Relaxed surfaces of LiNa3Te4Ba4F4 (P-42m)

Miller indices refer to the conventional cell with roughly a = 6.5 Å, c = 10.0 Å. A slab's termination, or an adsorbate's site, needn't be the most stable one. Unless it was free, the lattice is the bulk crystal's, which may come from another functional.

A (112) slab (16 Ba, 16 F, 4 Li, 12 Na and 16 Te atoms), relaxed in r2SCAN+rVV10 with the first 32 atoms held:
64
Lattice="9.2239 0 0 0 13.575 0 0 0 27.6432" pbc="T T F"
F 2.306 2.087 11.284
F 6.918 2.087 11.284
Na 2.306 8.875 11.284
Na 6.918 8.875 11.284
Te 2.227 5.896 11.668
Te 6.997 5.896 11.668
Ba 2.306 13.116 12.069
Ba 6.918 13.116 12.069
Ba 0 3.066 12.19
Ba 4.612 3.066 12.191
Te 4.612 10.34 12.533
Te 0 10.232 12.649
F 0 0.52 12.976
F 4.612 0.52 12.976
Li 0 7.308 12.976
Na 4.612 7.308 12.976
Na 2.306 5.741 14.668
Na 6.918 5.741 14.668
F 2.306 12.528 14.668
F 6.918 12.528 14.668
Te 2.385 2.762 15.052
Te 6.839 2.762 15.052
Ba 2.306 9.982 15.453
Ba 6.918 9.982 15.453
Ba 0 13.507 15.575
Ba 4.612 13.508 15.574
Te 0 7.206 15.917
Te 4.612 7.099 16.033
Na 0 4.174 16.359
Li 4.612 4.174 16.359
F 0 10.962 16.359
F 4.612 10.962 16.359
Na 2.353 11.971 7.705
Na 6.871 11.971 7.705
F 2.302 5.051 8.002
F 6.922 5.051 8.002
Te 2.399 9.007 8.304
Te 6.824 9.007 8.304
Ba 2.307 2.646 8.816
Ba 6.917 2.646 8.816
Ba 0 6.265 8.793
Ba 4.612 6.256 8.799
Te 0 13.516 9.003
Te 4.612 13.462 9.081
F 0 3.647 9.52
F 4.612 3.651 9.536
Li 4.612 10.319 9.455
Na 0 10.431 9.477
Na 2.334 2.604 18.118
Na 6.89 2.604 18.118
F 2.31 9.412 18.116
F 6.914 9.412 18.116
Te 2.263 13.142 18.654
Te 6.961 13.142 18.654
Ba 2.303 6.783 18.836
Ba 6.921 6.783 18.836
Ba 0 10.401 18.838
Ba 4.612 10.407 18.837
Te 4.612 4.132 19.184
Te 0 3.954 19.377
Li 0 1.078 19.522
F 0 7.979 19.617
F 4.612 8.014 19.645
Na 4.612 1.142 19.993

A (110) slab (12 Ba, 12 F, 3 Li, 9 Na and 12 Te atoms), relaxed in r2SCAN+rVV10:
48
Lattice="9.2239 0 0 0 9.96 0 0 0 29.6363" pbc="T T F"
Na 4.076 8.692 7.963
F 7.315 4.594 8.094
Te 2.96 1.548 8.157
Ba 8.731 6.482 8.27
Na 0.466 0.259 9.504
Te 6.723 8.725 9.687
Li 4.504 0.527 10.127
Te 2.18 7.623 10.1
Ba 6.784 3.584 10.309
F 9.042 4.992 10.309
Ba 2.351 3.902 10.433
F 4.68 4.912 10.561
Na 2.237 9.881 12.254
Na 6.999 0.039 12.361
Te 4.577 1.9 12.508
Te 0.03 1.974 12.481
F 6.901 5.082 12.536
Ba 9.22 6.35 12.616
Ba 4.62 6.471 12.556
F 2.334 5.101 12.749
Na 4.591 0.016 14.818
Li 0.052 0.159 14.818
Ba 2.334 3.568 14.818
Ba 6.893 3.651 14.818
F 9.207 4.963 14.818
F 4.646 5.06 14.818
Te 2.184 8.197 14.818
Te 7.031 8.171 14.818
F 2.334 5.101 16.887
Ba 9.22 6.35 17.021
Te 4.577 1.9 17.128
F 6.901 5.082 17.1
Ba 4.62 6.471 17.081
Te 0.03 1.974 17.156
Na 6.999 0.039 17.275
Na 2.237 9.881 17.382
F 4.68 4.912 19.075
Ba 2.351 3.902 19.203
Ba 6.784 3.584 19.327
F 9.042 4.992 19.327
Li 4.504 0.527 19.51
Te 2.18 7.623 19.537
Te 6.723 8.725 19.949
Na 0.466 0.259 20.132
Ba 8.731 6.482 21.366
Te 2.96 1.548 21.479
F 7.315 4.594 21.542
Na 4.076 8.692 21.673

A (111) slab (12 Ba, 12 F, 3 Li, 9 Na and 12 Te atoms), relaxed in r2SCAN+rVV10 with the first 16 atoms held:
48
Lattice="9.2239 0 0 4.6119 10.976 0 0 0 27.3844" pbc="T T F"
Ba 6.918 10.408 12.085
Ba 11.53 10.408 12.085
F 4.612 0.643 12.646
F 9.224 0.643 12.646
Na 6.918 6.131 12.646
Na 11.53 6.131 12.646
Te 4.612 7.91 13.382
Te 9.224 7.844 13.526
Te 2.227 3.417 13.93
Te 6.997 3.417 13.93
Na 4.612 5.162 14.738
Li 9.224 5.162 14.738
F 6.918 10.65 14.738
F 11.53 10.65 14.738
Ba 4.612 0.885 15.299
Ba 9.224 0.886 15.299
Ba 2.309 1.444 8.259
Ba 6.914 1.444 8.259
Na 6.88 7.971 8.268
Na 11.568 7.971 8.268
F 4.612 2.346 8.634
F 9.224 2.357 8.606
Te 9.224 9.806 8.984
Te 4.612 9.773 9.114
Te 2.392 5.321 9.711
Te 6.832 5.321 9.711
Li 4.612 6.95 10.408
Na 9.224 7.052 10.436
F 2.307 1.642 10.706
F 6.917 1.642 10.706
Ba 4.612 2.977 11.224
Ba 9.224 2.985 11.2
Ba 6.905 8.31 16.178
Ba 11.542 8.31 16.178
F 4.612 9.661 16.698
F 9.224 9.675 16.685
Na 2.276 4.228 16.913
Na 6.948 4.228 16.913
Te 9.224 6.016 17.53
Te 4.612 5.909 17.733
Te 2.358 1.536 18.394
Te 6.865 1.536 18.394
Li 4.612 3.214 18.738
F 6.905 8.963 18.766
F 11.543 8.963 18.766
Na 9.224 3.389 19.146
Ba 4.612 9.89 19.146
Ba 9.224 9.86 19.135

A (102) slab (12 Ba, 12 F, 3 Li, 9 Na and 12 Te atoms), relaxed in r2SCAN+rVV10 with the first 16 atoms held:
48
Lattice="6.5223 0 0 0 16.4122 0 0 0 26.7745" pbc="T T F"
Te 4.948 14.854 11.858
Li 0 0.86 12.432
Na 3.261 0.86 12.432
Ba 4.892 6.961 12.36
F 0 9.067 12.432
F 3.261 9.067 12.432
Ba 4.892 11.172 12.503
Te 4.948 3.279 13.005
Te 1.575 12.173 13.905
Ba 1.63 4.369 14.34
F 0 6.475 14.411
F 3.261 6.475 14.411
Na 0 14.681 14.411
Na 3.261 14.681 14.411
Ba 1.63 8.581 14.482
Te 1.575 0.777 14.916
Te 5.024 3.775 7.897
Na 3.179 6.129 8.109
F 3.411 14.186 8.518
F 6.382 14.184 8.507
Ba 4.9 12.165 8.56
Ba 4.895 16.37 8.726
Li 6.163 6.103 8.799
Te 4.914 8.621 8.916
Te 1.568 0.898 10.023
Na 3.256 3.491 10.269
Na 0.04 3.442 10.38
Ba 1.631 9.479 10.44
F 0.084 11.668 10.366
F 3.193 11.668 10.373
Ba 1.636 13.874 10.484
Te 1.593 6.009 10.91
Te 4.92 9.613 15.901
Ba 4.884 1.644 16.355
Ba 4.893 6.057 16.398
F 3.342 3.873 16.467
F 6.431 3.879 16.477
Na 3.244 12.088 16.511
Li 6.466 12.096 16.547
Te 4.916 14.563 16.918
Te 1.649 6.859 17.961
Ba 1.609 15.572 18.099
F 0.124 1.349 18.322
F 3.111 1.338 18.304
Ba 1.626 3.348 18.267
Na 0.048 9.418 18.472
Na 3.129 9.519 18.5
Te 1.434 12.005 18.852

A (201) slab (32 Ba, 32 F, 8 Li, 24 Na and 32 Te atoms), relaxed in r2SCAN+rVV10:
128
Lattice="13.0445 0 0 0 20.9606 0 0 0 28.1969" pbc="T T F"
F 12.899 4.682 8.218
F 12.942 15.288 8.247
F 3.488 4.731 8.255
F 3.339 15.295 8.266
Te 8.189 1.912 8.488
Te 1.682 1.407 8.567
Te 5.104 12.012 8.584
Te 11.299 12.004 8.592
Na 3.35 9.633 8.966
Na 9.657 9.57 9.032
Ba 1.615 13.669 8.965
Ba 4.776 2.937 9.144
Ba 11.591 2.925 9.143
Na 6.675 20.286 9.117
Na 9.656 20.288 9.2
Ba 8.171 13.311 9.291
Na 0.117 19.992 9.291
Na 3.171 19.962 9.353
Li 12.618 9.86 9.588
Ba 1.645 5.357 9.717
Li 6.248 9.859 9.722
Ba 4.804 15.886 10.027
Ba 11.492 15.888 10.017
Te 8.085 17.665 10.02
Ba 8.177 5.403 10.128
Te 5.128 7.314 10.114
Te 11.318 7.258 10.131
Te 1.54 17.661 10.522
F 6.461 3.781 11.133
F 9.889 3.778 11.138
F 6.589 14.257 11.149
F 0.016 3.729 11.154
F 3.296 3.739 11.157
F 0.03 14.206 11.155
F 3.215 14.209 11.158
F 9.723 14.259 11.155
Te 1.587 10.705 11.312
Te 5.042 0.163 11.504
Te 11.445 0.17 11.517
Te 8.126 10.76 11.544
Ba 1.654 1.91 12.122
Ba 4.87 12.41 12.139
Ba 11.422 12.402 12.141
Ba 8.176 1.953 12.164
Na 3.305 8.411 12.345
Na 9.814 8.445 12.446
Na 13.042 8.376 12.396
Na 9.706 18.846 12.377
Li 6.54 18.904 12.436
Na 6.535 8.413 12.525
Li 13.035 18.924 12.507
Na 3.275 18.937 12.551
Ba 1.618 15.02 13.049
Ba 4.864 4.564 13.067
Ba 11.482 4.555 13.061
Ba 8.153 15.043 13.115
Te 4.994 16.682 13.519
Te 11.42 16.665 13.525
Te 8.121 6.093 13.564
Te 1.608 6.171 13.619
F 3.326 2.683 14.098
F 6.499 2.723 14.095
F 9.848 2.723 14.099
F 13.021 2.683 14.102
F 0.025 13.164 14.096
F 3.226 13.173 14.092
F 6.548 13.203 14.101
F 9.749 13.194 14.105
Te 8.131 20.196 14.578
Te 1.599 20.274 14.633
Te 4.898 9.702 14.672
Te 11.517 9.685 14.678
Ba 11.386 0.842 15.13
Ba 4.96 0.851 15.136
Ba 1.631 11.324 15.082
Ba 8.141 11.347 15.148
Na 9.797 7.43 15.646
Li 6.513 7.443 15.69
Na 0.013 17.954 15.672
Li 0.018 7.463 15.761
Na 3.183 7.522 15.82
Na 3.292 17.922 15.751
Na 6.519 17.991 15.801
Na 9.827 17.956 15.852
Ba 1.654 3.453 16.033
Ba 8.176 3.496 16.075
Ba 4.9 13.965 16.056
Ba 11.392 13.957 16.058
Te 4.923 5.236 16.679
Te 11.564 5.244 16.693
Te 1.604 15.607 16.653
Te 8.11 15.662 16.885
F 6.539 1.678 17.043
F 9.818 1.668 17.04
F 0.066 12.11 17.048
F 3.201 12.108 17.042
F 6.552 12.161 17.042
F 9.737 12.158 17.039
F 3.366 1.629 17.059
F 12.984 1.625 17.063
Te 8.062 8.706 17.675
Ba 1.655 0.004 18.069
Te 4.796 19.109 18.066
Te 11.65 19.053 18.083
Te 1.563 8.702 18.177
Ba 4.97 10.479 18.18
Ba 11.326 10.481 18.17
Ba 8.167 0.049 18.479
Li 12.77 16.508 18.475
Li 6.095 16.507 18.608
Na 9.694 6.405 18.844
Na 6.64 6.376 18.906
Ba 1.648 13.056 18.906
Na 3.134 6.079 18.997
Ba 5.069 2.482 19.054
Ba 11.299 2.47 19.053
Na 0.152 6.082 19.08
Ba 8.138 12.699 19.232
Na 9.873 16.735 19.231
Na 3.134 16.797 19.165
Te 8.204 3.999 19.63
Te 4.777 14.363 19.605
Te 11.626 14.355 19.613
Te 1.667 3.494 19.708
F 10.011 0.675 19.942
F 6.419 11.079 19.95
F 9.861 11.072 19.931
F 6.377 0.725 19.979

A (100) slab (16 Ba, 16 F, 4 Li, 12 Na and 16 Te atoms), relaxed in r2SCAN+rVV10:
64
Lattice="9.96 0 0 0 13.0445 0 0 0 28.8445" pbc="T T F"
Na 0.01 0.552 7.798
Na 9.914 9.32 7.803
F 5.08 0.042 8.252
F 5.045 9.675 8.26
Te 7.585 4.95 9.341
Te 8.398 11.522 9.288
Te 2.066 1.663 9.53
Te 1.933 7.937 9.481
Ba 3.793 11.401 9.504
Ba 6.262 1.54 9.691
Ba 6.279 8.23 9.708
Ba 3.594 4.876 9.802
Na 9.808 3.333 10.74
Li 9.813 6.524 10.846
Li 0.192 0.015 11.065
Na 0.135 9.781 11.08
F 4.924 3.227 11.292
F 4.902 6.56 11.28
F 5.016 9.819 11.313
F 5.033 12.985 11.311
Te 8.128 1.551 12.67
Te 1.789 4.922 12.667
Te 8.101 8.144 12.696
Ba 3.577 1.589 12.849
Ba 6.37 4.893 12.788
Ba 3.554 8.185 12.845
Te 1.941 11.458 12.773
Ba 6.382 11.41 12.891
F 4.971 3.258 14.39
Na 9.934 3.254 14.37
F 4.95 6.519 14.38
Na 9.939 6.521 14.401
Na 0.021 13.043 14.444
Na 0.026 9.776 14.475
F 4.989 9.78 14.455
F 5.01 13.041 14.465
Ba 6.406 1.662 16
Ba 3.578 4.888 15.954
Ba 6.383 8.111 15.995
Te 1.859 1.621 16.149
Te 8.019 4.935 16.072
Ba 3.59 11.416 16.056
Te 1.832 8.074 16.175
Te 8.171 11.444 16.177
F 4.944 3.297 17.531
F 4.927 6.463 17.534
F 5.058 0.038 17.565
F 5.036 9.75 17.553
Na 9.825 3.259 17.764
Li 9.768 6.537 17.779
Li 0.147 0.002 17.998
Na 0.152 9.855 18.105
Ba 6.366 11.398 19.042
Ba 3.681 1.707 19.136
Ba 3.698 8.062 19.153
Ba 6.167 4.879 19.34
Te 7.894 8.185 19.315
Te 8.027 1.414 19.364
Te 2.375 11.472 19.503
Te 1.562 5 19.557
F 4.915 3.152 20.584
F 4.88 6.565 20.593
Na 0.046 2.798 21.041
Na 9.95 7.074 21.046
